Relaxed point defects in HgPt2S3 (R-3m)

Each is one defect in a periodic cell, named by the atoms that it adds and removes. Nearby atoms may have rearranged, and its site needn't be the most stable one. Unless it was free, the lattice is the bulk crystal's, which may come from another functional.

One S vacancy (Hg8Pt16S23), relaxed in r2SCAN+rVV10:
47
Lattice="-7.0179 -4.0518 6.4432 0 8.1036 6.4432 -7.0179 4.0518 -6.4432" pbc="T T T"
Hg -10.502 2.011 -1.933
Hg -3.418 2.165 -1.885
Hg -6.997 8.092 -1.879
S -6.987 2.05 -1.186
S -5.219 5.037 -1.188
S -8.733 5.055 -1.221
Pt -7.013 -0.003 0.033
Pt -3.51 0.024 -0.022
Pt -8.763 3.042 0.002
Pt -5.227 3.033 0.048
Pt -6.988 6.064 0.019
Pt -3.442 6.039 0.079
S -1.782 1.097 1.124
S -12.272 1.027 1.19
S -8.803 1.03 1.236
S -10.534 4.036 1.19
S -8.772 7.104 1.173
S -5.263 7.09 1.216
S -7.03 10.123 1.173
S -5.227 1.016 1.255
S -3.467 4.042 1.273
Hg -7.016 4.033 1.947
Hg -7.093 3.904 4.558
S -7.048 -1.922 5.198
S -5.368 0.987 5.198
S -3.531 4.083 5.178
S -12.253 7.061 5.223
S -5.251 7.084 5.239
S -1.793 7.094 5.178
S -10.48 4.027 5.255
S -8.778 7.052 5.258
Pt -7.034 -4.021 6.393
Pt -5.262 -1.014 6.403
Pt -3.544 2.025 6.393
Pt -5.285 5.054 6.421
Pt -1.771 5.074 6.4
Pt -10.525 8.094 6.445
Pt -8.722 -0.855 6.499
Pt -7.129 1.904 6.499
Pt -12.254 5.046 6.462
Pt -8.749 5.036 6.491
S -5.35 3.021 7.567
S -8.743 3.008 7.716
S -7.002 6.045 7.698
Hg -3.525 6.087 8.341
Hg -6.903 -0.066 8.424
Hg -10.51 6.086 8.39
